Relaxed surfaces of GeSb2S4 (R-3m)

Miller indices refer to the conventional cell with roughly a = 3.8 Å, c = 35.7 Å. A slab's termination, or an adsorbate's site, needn't be the most stable one. Unless it was free, the lattice is the bulk crystal's, which may come from another functional.

A (0001) slab (1 Ge, 4 S and 2 Sb atoms), relaxed in r2SCAN+rVV10:
7
Lattice="3.8662 0 0 -1.9331 3.3482 0 0 0 23.8605" pbc="T T F"
S 0 0 7.142
Sb 0 2.232 8.567
S 1.933 1.116 10.407
Ge 0 0 11.93
S 0 2.232 13.454
Sb 1.933 1.116 15.294
S 0 0 16.718
